Relaxed structures: amorphous SiO2/HfO2 with an oxide layer of 75% Bi and 25% Ge

Each slab has the added oxide between SiO2 below and HfO2 above. Learned potentials melted, quenched and relaxed it. DFT then relaxed only its middle, for up to 12 steps.

A slab (Bi6Ge2Hf24O109Si24), relaxed in r2SCAN:
165
Lattice="10.5 0 0 0 10.5 0 0 0 30" pbc="T T F"
O 8.244 7.063 5.342
O 8.393 4.509 5.352
O 7.973 9.884 5.427
O 0.347 5.81 5.563
O 7.394 2.097 5.694
O 5.726 4.216 5.827
O 3.001 4.612 5.856
Si 9.213 5.822 5.878
O 9.852 1.128 6.03
Si 7.237 3.66 6.131
Si 8.248 0.815 6.203
Si 8.273 8.459 6.184
O 0.649 3.451 6.274
Si 1.443 4.853 6.367
O 4.195 2.248 6.463
Si 4.308 3.884 6.55
O 9.821 8.393 6.62
Si 0.405 1.994 6.91
O 1.873 1.411 7.161
O 1.326 9.439 7.43
O 9.158 5.789 7.505
Si 3.43 1.327 7.551
O 7.431 8.527 7.599
O 7.485 3.846 7.744
O 3.8 10.243 7.655
O 7.784 0.582 7.757
O 1.698 5.361 7.897
Si 0.031 8.687 8.023
O 4.382 4.26 8.154
O 3.086 7.684 8.218
O 10.147 2.132 8.306
Si 2.68 9.255 8.278
Si 8.338 4.94 8.601
Si 7.905 9.722 8.637
Si 1.965 6.646 8.836
O 0.535 7.417 8.893
O 3.798 1.893 9.023
O 9.495 9.501 8.967
Si 4.572 3.247 9.445
O 9.351 4.245 9.642
O 7.387 5.863 9.559
Si 10.258 2.904 9.729
O 2.387 9.63 9.873
O 6.029 2.936 10.011
O 7.085 9.852 9.996
O 1.236 3.424 10.166
O 2.298 5.96 10.238
O 3.768 3.878 10.729
O 9.635 1.876 10.78
Si 2.273 4.453 10.906
Si 7.313 6.463 11.049
O 8.207 7.81 11.179
Si 7.646 9.317 11.418
O 5.779 6.805 11.493
Si 2.338 9.212 11.471
O 1.237 8.094 11.732
O 3.838 8.636 11.79
Bi 6.195 3.333 12.139
O 7.946 5.432 12.139
O 8.818 10.19 12.051
Si 9.111 1.305 12.19
O 1.885 4.792 12.425
Bi 0.42 6.32 12.436
Si 5.169 8.009 12.421
O 6.331 9.227 12.362
O 1.985 10.428 12.514
O 7.73 1.974 12.638
O 4.817 2.12 13.123
O 10.339 1.414 13.222
Si 1.307 0.878 13.673
O 2.293 2.15 13.801
Si 7.993 5.37 13.799
O 9.198 4.284 14.044
O 5.075 7.791 14.007
Si 3.789 2.471 14.312
O 6.627 4.729 14.348
O 8.278 6.847 14.374
O 0.762 6.862 14.415
Bi 5.382 9.966 14.631
O 3.765 3.96 14.981
Bi 9.812 8.143 15.133
O 1.083 0.29 15.175
O 4.266 1.411 15.469
Ge 9.329 3.614 15.667
O 7.078 9.908 15.819
O 0.533 3.293 15.875
O 8.824 1.985 16.18
Bi 5.937 5.922 16.164
O 3.835 9.477 16.401
Bi 2.444 4.431 16.535
O 3.77 6.556 16.48
O 8.688 4.864 16.682
Hf 0.495 1.422 16.894
O 10.106 7.35 17.081
O 2.443 2.367 17.211
Hf 7.736 0.531 17.323
Hf 3.751 0.847 17.336
Ge 3.516 8.022 17.337
O 9.692 10.2 17.363
O 5.452 4.391 17.503
O 5.747 1.056 17.734
O 1.733 0.126 18.108
O 7.023 6.723 18.144
Hf 8.936 5.991 18.332
O 2.067 7.923 18.393
O 10.321 2.297 18.532
Hf 0.082 8.85 18.526
O 4.649 8.226 18.696
O 7.221 9.746 18.844
O 3.337 4.467 19.146
O 7.785 1.669 19.26
O 7.739 4.53 19.343
O 3.894 0.921 19.395
O 10.458 4.88 19.406
O 9.091 7.775 19.361
Hf 5.492 4.518 19.451
Hf 6.775 7.991 19.714
Hf 5.962 0.778 19.824
Hf 9.03 3.102 19.812
Hf 2.025 0.683 20.063
O 0.144 10.114 20.193
Hf 1.778 4.445 20.258
Hf 3.395 7.763 20.274
O 5.56 2.745 20.408
O 5.159 6.348 20.389
O 2.586 9.451 20.735
O 1.244 2.524 20.784
O 1.894 6.432 20.828
O 5.688 9.47 20.856
O 7.284 7.138 21.522
O 9.127 3.771 21.82
O 9.692 7.951 21.885
O 3.949 4.375 22.093
O 6.58 0.993 22.203
O 9.287 1.098 22.231
O 6.477 4.44 22.212
O 4.016 7.845 22.218
Hf 10.374 9.905 22.168
O 3.966 0.995 22.253
O 1.194 4.468 22.436
Hf 0.525 6.464 22.419
Hf 5.456 2.721 22.589
Hf 5.562 6.255 22.619
Hf 0.124 2.666 22.696
O 1.266 0.809 22.761
Hf 5.363 9.934 22.932
O 1.288 8.412 22.966
Hf 8.137 7.676 23.291
O 6.162 8.203 23.421
Hf 8.048 4.368 23.614
O 9.441 6.101 23.627
Hf 2.742 4.471 23.739
O 8.876 9.576 23.73
Hf 7.916 1.055 23.767
Hf 2.842 1.191 23.9
Hf 2.982 7.817 23.876
O 4.089 2.792 24.129
O 6.81 2.807 24.097
O 7.011 6.042 24.116
O 4.167 6.083 24.138
O 9.285 2.725 24.249
O 1.713 6.226 24.18
O 1.611 2.8 24.301
O 3.543 9.772 24.324
O 6.3 0.112 24.507

A slab (Bi6Ge2Hf24O109Si24), relaxed in r2SCAN:
165
Lattice="10.5 0 0 0 10.5 0 0 0 30" pbc="T T F"
O 4.413 2.258 5.467
O 3.94 5.146 5.517
O 2.058 3.404 5.656
O 4.41 7.723 5.771
O 2.868 0.084 5.928
O 1.858 6.798 5.926
O 5.436 10.142 5.858
Si 3.628 3.621 6.001
O 9.622 7.086 5.975
O 7.02 7.79 6.133
Si 4.308 0.776 6.216
O 0.536 1.276 6.164
Si 3.434 6.524 6.253
O 0.703 9.109 6.345
Si 5.616 8.594 6.422
O 10.113 3.799 6.497
Si 0.883 2.815 6.585
O 7.891 5.193 6.606
Si 0.564 7.515 6.603
Si 8.194 6.815 6.726
Si 1.424 10.497 6.664
O 8.135 2.381 7.318
Si 8.693 3.921 7.27
O 3.928 3.719 7.59
O 4.317 1.161 7.807
O 3.536 6.479 7.863
O 5.439 8.671 8.039
O 1.507 2.741 8.101
O 0.491 7.145 8.199
O 1.609 0.13 8.286
O 6.822 0.281 8.335
O 8.406 7.182 8.307
Si 4.563 2.6 8.544
Si 7.302 1.797 8.602
O 6.127 2.892 8.642
O 8.848 4.271 8.831
Si 1.221 1.483 9.088
O 10.122 1.51 9.208
Si 9.74 7.282 9.246
Si 6.03 9.64 9.189
Si 3.744 6.555 9.445
O 5 5.592 9.822
O 3.969 2.651 10.042
O 7.843 1.777 10.121
O 3.961 8.068 10.131
O 5.175 0.109 10.188
O 9.734 8.635 10.166
O 2.342 6.299 10.297
O 6.859 8.735 10.278
Si 8.892 4.658 10.375
O 9.713 6.067 10.368
O 1.726 1.615 10.599
Si 9.369 1.809 10.602
O 7.379 4.892 10.898
O 1.523 9.328 10.963
O 9.587 3.358 11.142
Si 5.886 5.425 11.178
Ge 2.506 7.878 11.157
Si 3.093 2.1 11.276
Si 10.433 9.496 11.378
O 9.788 0.519 11.509
Si 5.234 0.304 11.793
Si 6.58 8.299 11.835
O 5.929 6.839 11.93
O 3.757 0.877 12.12
O 5.114 4.447 12.193
O 6.365 1.352 12.321
O 2.834 3.232 12.385
O 5.517 9.371 12.488
O 7.917 8.266 12.715
O 2.577 7.544 12.848
O 10.404 9.035 12.933
Si 4.02 3.926 13.249
Ge 6.546 2.356 13.741
O 7.586 3.73 13.671
O 4.875 2.88 14.18
O 3.268 4.965 14.191
Bi 1.582 8.645 14.313
Bi 8.537 8.899 14.601
Bi 8.412 5.233 15.003
O 10.233 7.591 14.995
O 7.006 1.412 15.151
O 4.755 6.798 15.365
Si 3.467 5.856 15.527
O 7.446 7.248 15.545
O 2.151 6.839 15.66
O 10.433 4.863 16.29
Bi 6.037 2.518 16.733
O 7.486 4.281 16.685
Hf 5.725 7.853 16.715
O 3.636 4.841 16.792
Bi 0.46 6.989 17.022
O 4.21 9.153 17.012
O 0.722 9.335 17.069
O 6.992 9.423 17.085
Bi 0.533 3.194 17.323
O 7.47 2.063 18.32
O 5.471 6.68 18.35
O 2.163 1.017 18.511
O 5.279 1.107 18.533
O 8.815 6.131 18.503
O 2.298 6.448 18.537
Hf 3.816 10.177 18.616
Hf 7.735 4.48 18.744
O 1.977 3.735 18.791
O 5.672 4.038 18.76
Hf 3.749 5.003 18.802
Hf 0.6 10.1 18.802
Hf 7.128 10.277 18.814
O 9.174 0.263 18.919
O 9.629 3.451 18.917
O 5.315 9.264 19.617
O 0.085 8.362 19.676
O 2.399 9.187 19.667
O 7.637 8.526 19.86
Hf 8.95 1.945 20.137
Hf 2.318 2.208 20.209
Hf 5.67 2.437 20.168
Hf 9.076 7.135 20.177
Hf 1.907 7.338 20.224
Hf 5.797 7.44 20.197
O 3.883 3.531 20.357
O 7.501 3.406 20.502
O 0.421 1.236 20.591
O 3.894 6.386 20.579
O 7.21 0.866 20.687
O 3.851 0.975 20.66
O 7.289 6.062 20.653
O 0.341 6.106 20.753
O 2.095 2.11 22.325
O 5.596 2.108 22.323
O 9.097 2.108 22.323
O 2.095 7.361 22.332
O 5.595 7.359 22.327
O 9.1 7.358 22.33
O 2.098 4.835 22.525
O 5.596 4.834 22.523
O 9.099 4.833 22.523
O 2.098 10.083 22.522
O 5.598 10.082 22.52
O 9.102 10.081 22.522
Hf 0.349 0.698 22.809
Hf 3.848 0.698 22.808
Hf 7.351 0.696 22.807
Hf 0.348 5.949 22.817
Hf 3.847 5.949 22.816
Hf 7.349 5.947 22.814
Hf 2.097 3.361 23.911
Hf 5.597 3.359 23.909
Hf 9.098 3.359 23.909
Hf 2.098 8.614 23.915
Hf 5.599 8.612 23.911
Hf 9.1 8.611 23.913
O 0.345 2.065 24.282
O 3.85 2.067 24.279
O 7.348 2.067 24.277
O 0.348 4.506 24.339
O 3.847 4.507 24.338
O 7.348 4.507 24.337
O 0.346 7.316 24.291
O 3.853 7.318 24.287
O 7.346 7.319 24.282
O 0.35 9.758 24.338
O 3.847 9.76 24.335
O 7.35 9.759 24.334

A slab (Bi6Ge2Hf24O109Si24), relaxed in r2SCAN:
165
Lattice="10.5 0 0 0 10.5 0 0 0 30" pbc="T T F"
O 0.461 9.756 5.48
O 0.655 1.933 5.586
O 9.621 7.134 5.675
O 3.019 0.403 5.913
O 9.746 4.379 5.979
Si 1.363 0.512 6.089
Si 9.87 8.713 6.174
O 8.379 9.39 6.164
Si 10.28 2.947 6.57
Si 9.252 5.818 6.623
O 5.738 10.232 6.593
O 7.651 5.815 7.029
O 3.642 8.702 7.031
Si 4.124 10.233 6.97
O 8.962 2.128 7.108
O 4.944 6.432 7.107
Si 7.14 9.61 7.221
O 2.16 6.698 7.57
O 0.056 8.493 7.627
O 1.25 0.537 7.706
Si 3.674 7.267 7.742
Si 6.43 6.566 7.821
O 0.745 3.134 7.886
O 6.796 8.162 7.884
O 10.139 5.967 7.98
Si 0.728 7.141 8.222
O 7.773 0.113 8.334
O 4.055 0.388 8.464
Si 8.644 1.46 8.56
Si 0.999 1.764 8.743
O 6.143 5.999 9.343
O 3.961 7.389 9.337
O 10.063 1.285 9.377
O 7.829 2.552 9.434
O 2.182 2.241 9.675
O 1.188 7.139 9.82
Si 4.558 0.151 10.019
Si 4.732 6.298 10.227
O 5.303 9.287 10.414
O 5.588 1.318 10.51
O 3.349 5.406 10.532
O 8.783 4.637 10.749
Si 8.024 3.218 10.895
O 3.259 0.341 10.99
Si 1.924 6.19 10.962
Si 2.67 1.849 11.142
O 6.518 3.516 11.507
O 0.716 5.203 11.452
O 3.836 2.864 11.636
O 5.231 6.937 11.624
Si 5.381 2.381 11.715
Si 9.646 5.524 11.826
O 9.424 7.156 11.789
Si 5.629 8.521 11.828
O 8.767 2.118 11.859
O 7.219 8.534 12.025
O 1.377 1.884 12.064
O 9.414 9.93 12.091
O 2.381 6.966 12.348
Si 8.753 8.47 12.503
Si 9.079 0.851 12.827
O 4.871 9.168 13.069
O 5.505 1.822 13.234
O 9.099 4.935 13.229
O 7.764 0.599 13.736
Si 1.277 1.823 13.67
O 10.272 1.224 13.889
Si 2.442 6.406 13.884
O 8.858 8.384 14.123
O 3.504 5.185 14.17
O 2.476 1.01 14.349
O 1.382 3.329 14.284
O 0.899 6.154 14.341
Si 6.473 1.271 14.411
Bi 5.568 5.059 14.771
Bi 3.858 9.764 14.834
O 2.872 7.551 14.978
Bi 10.036 4.686 15.074
O 6.873 2.612 15.298
O 5.725 0.249 15.394
O 5.512 6.96 15.6
Bi 7.585 8.116 15.854
Bi 2.716 3.181 16.017
O 8.991 6.497 16.007
Bi 0.317 7.979 15.979
O 8.785 1.055 16.49
O 4.838 4.716 16.728
O 1.094 10.161 16.72
O 0.846 2.511 16.803
O 2.041 5.054 16.78
Hf 3.711 6.781 16.832
Ge 7.661 2.39 16.871
Ge 0.01 1.022 16.953
O 8.724 3.738 17.132
O 4.146 8.783 17.206
O 9.146 8.837 17.288
O 1.844 7.604 17.57
O 6.506 2.51 18.181
O 3.495 0.562 18.543
O 10.4 5.959 18.641
Hf 2.11 9.383 18.578
O 10.179 0.762 18.686
O 3.726 5.931 18.67
O 7.083 5.279 18.799
O 7.031 0.029 18.853
Hf 1.848 5.003 18.887
Hf 5.061 9.521 18.924
Hf 5.155 4.452 18.982
Hf 9.004 4.504 18.964
O 6.234 7.951 18.968
O 3.171 3.415 19.068
Hf 8.843 9.636 19.109
O 0.415 3.551 19.462
O 0.431 8.877 19.604
O 3.468 8.758 19.795
O 8.515 2.904 20.107
Hf 6.899 1.635 20.16
Hf 3.551 1.718 20.187
O 5.306 2.903 20.332
Hf 6.972 6.709 20.276
O 8.582 8.108 20.31
Hf 10.369 1.871 20.361
Hf 10.427 7.08 20.354
O 5.172 0.381 20.663
O 1.696 0.931 20.654
O 5.368 5.579 20.709
O 8.806 5.66 20.746
O 1.558 5.872 20.688
O 8.753 0.476 20.777
O 3.453 1.684 22.406
O 6.955 1.685 22.407
O 10.456 1.683 22.409
O 3.456 6.934 22.404
O 6.958 6.936 22.403
O 10.458 6.936 22.402
O 3.456 4.408 22.602
O 6.953 4.407 22.601
O 10.453 4.407 22.603
O 3.455 9.657 22.599
O 6.957 9.659 22.601
O 10.455 9.656 22.603
Hf 1.705 0.271 22.89
Hf 5.206 0.272 22.888
Hf 8.707 0.273 22.892
Hf 1.704 5.521 22.887
Hf 5.205 5.523 22.888
Hf 8.703 5.521 22.889
Hf 3.455 2.935 23.991
Hf 6.953 2.935 23.991
Hf 10.454 2.935 23.993
Hf 3.455 8.185 23.989
Hf 6.956 8.186 23.989
Hf 10.455 8.183 23.99
O 1.705 1.639 24.363
O 5.204 1.639 24.361
O 8.706 1.64 24.364
O 1.705 4.081 24.414
O 5.205 4.081 24.416
O 8.701 4.081 24.417
O 1.704 6.89 24.358
O 5.207 6.891 24.359
O 8.705 6.89 24.36
O 1.706 9.331 24.416
O 5.205 9.331 24.413
O 8.704 9.332 24.418

A slab (Bi6Ge2Hf24O109Si24), relaxed in r2SCAN:
165
Lattice="10.5 0 0 0 10.5 0 0 0 30" pbc="T T F"
O 3.448 8.718 5.391
O 0.634 7.739 5.545
O 6.03 9.548 5.52
O 8.596 8.468 5.879
O 4.009 0.845 5.987
Si 2.166 7.961 6.116
Si 4.506 9.771 6.102
O 7.993 0.663 6.152
O 9.42 3.087 6.27
O 2.666 6.396 6.343
Si 7.485 9.611 6.293
O 9.349 5.873 6.362
Si 9.773 7.464 6.435
O 10.472 0.589 6.536
O 3.148 3.468 6.454
Si 9.185 1.55 6.83
Si 3.411 1.947 7.049
Si 9.834 4.478 7.075
Si 2.521 4.906 7.05
O 0.948 4.583 7.224
O 1.863 9.152 7.231
Si 1.078 0.036 7.592
O 2.069 1.305 7.707
O 4.611 9.432 7.699
O 7.209 9.273 7.856
O 10.144 7.732 8.011
O 4.399 2.02 8.347
O 8.902 1.745 8.43
O 3.348 5.159 8.408
O 9.188 4.302 8.564
Si 5.838 8.989 8.654
O 0.243 10.16 8.932
O 5.655 7.423 9.042
Si 10.277 8.655 9.332
Si 9.354 2.899 9.54
Si 4.359 2.141 9.95
Si 3.512 5.077 10.05
O 0.981 7.871 10.046
O 5.429 9.756 10
O 7.535 5.816 10.182
O 0.109 2.135 10.339
Si 6.176 6.653 10.341
O 8.956 8.688 10.28
O 3.644 3.509 10.41
O 3.458 0.896 10.503
O 5.853 1.958 10.579
O 4.867 5.761 10.693
O 8.602 3.551 10.833
O 2.234 5.714 10.818
O 10.108 5.833 11.122
Si 4.277 10.12 11.071
Si 8.612 5.142 11.235
Si 0.984 6.696 11.156
O 6.615 7.861 11.396
Si 7.928 8.935 11.518
O 7.493 10.486 11.451
O 3.299 8.955 11.575
Si 0.379 1.462 11.839
Si 6.414 1.128 11.89
O 1.199 10.48 11.931
O 5.138 0.154 12.358
O 1.224 7.643 12.485
Si 1.953 9.133 12.524
O 9.52 1.069 12.597
O 8.076 5.352 12.73
O 1.137 2.598 12.762
O 6.694 2.186 13.03
O 8.485 8.44 12.96
Bi 7.144 6.93 13.765
O 2.365 9.353 14.079
Si 0.776 3.151 14.281
O 10.374 4.545 14.251
Bi 9.772 0.086 14.442
O 7.723 0.339 14.729
Bi 3.994 0.545 14.745
O 4.755 3.107 14.865
O 2.173 3.665 14.947
O -0.001 1.98 15.082
Bi 6.862 2.497 15.077
Bi 3.573 7.515 15.405
O 7.964 5.653 15.559
O 7.423 8.092 15.621
Ge 9.71 5.281 15.697
O 4.7 9.249 15.655
Si 3.445 3.184 15.848
O 10.437 6.907 16.063
O 5.767 0.968 16.172
O 3.079 1.655 16.351
Hf 6.982 9.851 16.416
O 9.865 4.133 16.947
O 5.023 6.965 16.867
O 8.721 0.068 17.083
O 3.737 4.186 17.067
Hf 7.062 6.75 17.236
O 2.476 7.635 17.253
Ge 0.713 7.416 17.564
O 7.182 8.519 18.14
O 0.294 8.934 18.398
O 8.256 5.724 18.535
O 0.534 5.998 18.609
O 0.285 2.232 18.711
O 5.705 2.505 18.667
O 8.297 2.473 18.729
Bi 4.148 0.747 18.82
Hf 9.324 0.781 18.766
O 5.772 5.801 18.764
Hf 4.453 4.086 18.924
Hf 9.523 4.122 18.903
Hf 4.194 7.327 18.898
O 4.916 9.197 18.89
O 3.104 2.796 19.633
O 3.253 5.567 19.597
O 2.386 0.3 20.039
O 7.784 0.328 19.991
O 2.519 7.871 19.961
Hf 6.625 9.107 20.198
Hf 1.414 2.122 20.306
Hf 6.854 2.338 20.279
Hf 1.103 9.224 20.287
Hf 7.043 5.818 20.399
Hf 1.48 6.017 20.371
O 0.447 4.126 20.578
O 8.125 4.086 20.57
O 7.831 7.611 20.599
O 10.449 0.485 20.682
O 5.362 0.668 20.712
O 5.274 7.442 20.72
O 5.509 4.035 20.781
O 0.161 7.506 20.867
O 1.269 2.295 22.42
O 6.519 2.285 22.421
O 1.271 5.783 22.414
O 6.521 5.787 22.418
O 1.271 9.286 22.419
O 6.522 9.281 22.42
O 3.994 2.284 22.613
O 9.242 2.289 22.611
O 3.996 5.784 22.61
O 9.245 5.787 22.607
O 3.995 9.283 22.611
O 9.247 9.289 22.613
Hf 5.11 0.534 22.904
Hf 10.359 0.54 22.903
Hf 5.111 4.035 22.903
Hf 10.362 4.038 22.901
Hf 5.114 7.534 22.904
Hf 10.362 7.535 22.898
Hf 2.525 2.286 24.002
Hf 7.776 2.286 24.004
Hf 2.526 5.783 23.999
Hf 7.779 5.784 24.001
Hf 2.527 9.283 24.001
Hf 7.777 9.284 24.002
O 1.233 0.541 24.373
O 3.673 0.532 24.426
O 6.482 0.535 24.373
O 8.923 0.537 24.429
O 1.234 4.041 24.376
O 3.676 4.034 24.427
O 6.485 4.038 24.373
O 8.926 4.036 24.426
O 1.235 7.535 24.37
O 3.675 7.533 24.427
O 6.486 7.536 24.377
O 8.927 7.534 24.423

A slab (Bi6Ge2Hf24O109Si24), relaxed in r2SCAN:
165
Lattice="10.5 0 0 0 10.5 0 0 0 30" pbc="T T F"
O 0.962 0.732 5.548
O 6.463 9.793 5.495
O 8.982 10.395 5.555
O 8.366 7.775 5.732
O 3.79 0.089 5.776
O 9.45 2.54 5.796
O 7.145 3.904 5.875
O 9.337 5.275 6.105
Si 7.912 9.303 6.074
Si 9.97 1.032 6.156
O 4.889 5.607 6.179
O 4.597 8.189 6.223
Si 5.062 9.721 6.333
Si 2.286 0.317 6.412
O 4.737 3.018 6.419
Si 8.681 3.822 6.443
Si 5.747 4.28 6.61
Si 9.066 6.73 6.787
Si 4.341 6.861 7.084
O 0.046 7.358 7.117
O 1.889 9.407 7.124
O 2.49 1.681 7.286
O 2.732 6.909 7.429
Si 3.699 2.698 7.608
Si 1.471 7.931 7.681
O 7.829 9.237 7.707
O 9.979 0.842 7.772
O 5.452 10.163 7.872
O 8.011 6.479 8.047
O 8.748 3.639 8.063
O 3.157 4.156 8.149
O 6.177 4.528 8.161
O 5.326 6.929 8.393
O 4.516 2.015 8.827
O 0.675 4.201 8.787
Si 6.609 5.971 8.768
Si 6.807 9.943 8.762
O 7.672 0.822 9.05
Si 9.28 0.792 9.219
Si 9.742 3.664 9.319
O 1.117 8.139 9.269
Si 2.205 4.213 9.484
O 9.788 9.957 9.944
O 9.747 2.174 9.979
O 9.191 7.34 10.071
O 6.306 9.562 10.246
Si 10.383 8.483 10.284
Si 4.15 2.263 10.353
O 2.593 2.848 10.364
O 6.905 5.753 10.428
O 9.281 4.695 10.479
O 2.58 5.444 10.469
O 5.124 3.517 10.66
Si 8.752 6.121 11.018
O 4.481 0.93 11.165
Si 5.929 4.62 11.448
Si 5.79 10.462 11.551
O 0.228 8.339 11.834
Si 3.197 5.952 11.939
O 3.321 7.545 11.903
O 6.869 1.104 12.02
O 4.82 5.53 12.137
O 7.114 3.887 12.232
O 8.95 6.362 12.558
O 5.201 9.374 12.566
O 7.947 8.965 12.721
O 0.502 0.707 12.781
Bi 0.069 2.749 12.765
Si 7.176 2.377 12.989
O 2.289 5.301 13.095
Si 3.851 8.594 13.05
O 2.707 9.729 13.104
Ge 9.451 8.297 13.172
O 8.654 2.328 13.608
Si 1.323 10.202 13.738
O 5.965 2.499 14.028
O 0.339 8.972 14.238
O 4.15 7.769 14.393
O 0.681 3.272 14.649
Bi 6.891 6.977 14.71
O 8.85 7.886 14.955
O 1.663 0.524 15.116
Bi 1.996 4.932 15.208
O 3.778 2.751 15.65
Ge 5.485 3.188 15.569
O 5.794 4.897 15.777
O 0.026 5.623 15.851
O 4.209 10.104 15.931
Bi 10.229 0.917 16.179
O 1.951 7.336 16.156
Hf 10.38 7.623 16.298
O 5.915 7.634 16.43
Hf 3.161 1.074 16.538
Bi 8.939 4.259 16.545
Hf 3.824 8.239 16.461
O 7.979 6.104 16.603
O 6.331 2.263 16.774
O 0.355 9.596 16.951
O 1.282 1.988 17.21
Hf 6.14 5.983 17.785
O 2.882 9.284 18.117
O 4.386 7.136 18.166
O 4.129 1.471 18.297
O 9.842 7.784 18.297
O 9.471 1.069 18.405
O 7.359 4.204 18.355
O 10.024 4.154 18.442
O 4.805 4.473 18.372
Hf 5.803 2.744 18.661
Hf 0.914 9.181 18.916
Hf 0.482 2.367 19.064
O 7.271 6.464 19.428
O 1.463 0.503 19.586
O 7.424 9.505 19.686
O 1.803 7.689 19.842
Bi 3.229 4.706 19.936
Hf 3.704 8.039 19.868
O 7.139 2.151 19.951
Hf 8.631 4.524 19.979
Hf 8.592 7.876 19.952
Hf 8.384 0.644 20.06
Hf 3.303 1.1 20.11
O 2.041 2.808 20.145
O 4.547 2.811 20.498
O 9.922 9.579 20.47
O 4.338 9.843 20.524
O 9.661 2.747 20.576
O 9.649 6.127 20.558
O 4.54 6.301 20.622
O 3.329 0.977 22.197
O 8.582 0.983 22.183
O 3.33 4.467 22.204
O 8.582 4.479 22.183
O 3.332 7.965 22.196
O 8.584 7.977 22.18
O 0.607 0.979 22.392
O 5.852 0.979 22.38
O 0.607 4.477 22.395
O 5.854 4.477 22.386
O 0.61 7.98 22.387
O 5.856 7.975 22.377
Hf 4.735 2.727 22.682
Hf 9.991 2.729 22.674
Hf 4.737 6.225 22.681
Hf 9.993 6.229 22.671
Hf 4.739 9.726 22.674
Hf 9.994 9.729 22.672
Hf 2.075 0.975 23.783
Hf 7.323 0.98 23.765
Hf 2.072 4.474 23.788
Hf 7.326 4.48 23.768
Hf 2.074 7.974 23.781
Hf 7.325 7.979 23.763
O 8.613 2.733 24.14
O 8.614 6.233 24.135
O 3.366 9.721 24.144
O 8.613 9.73 24.133
O 0.922 2.726 24.212
O 3.366 2.72 24.161
O 6.174 2.729 24.202
O 0.922 6.229 24.208
O 3.365 6.224 24.156
O 6.175 6.232 24.202
O 0.923 9.727 24.209
O 6.174 9.729 24.195
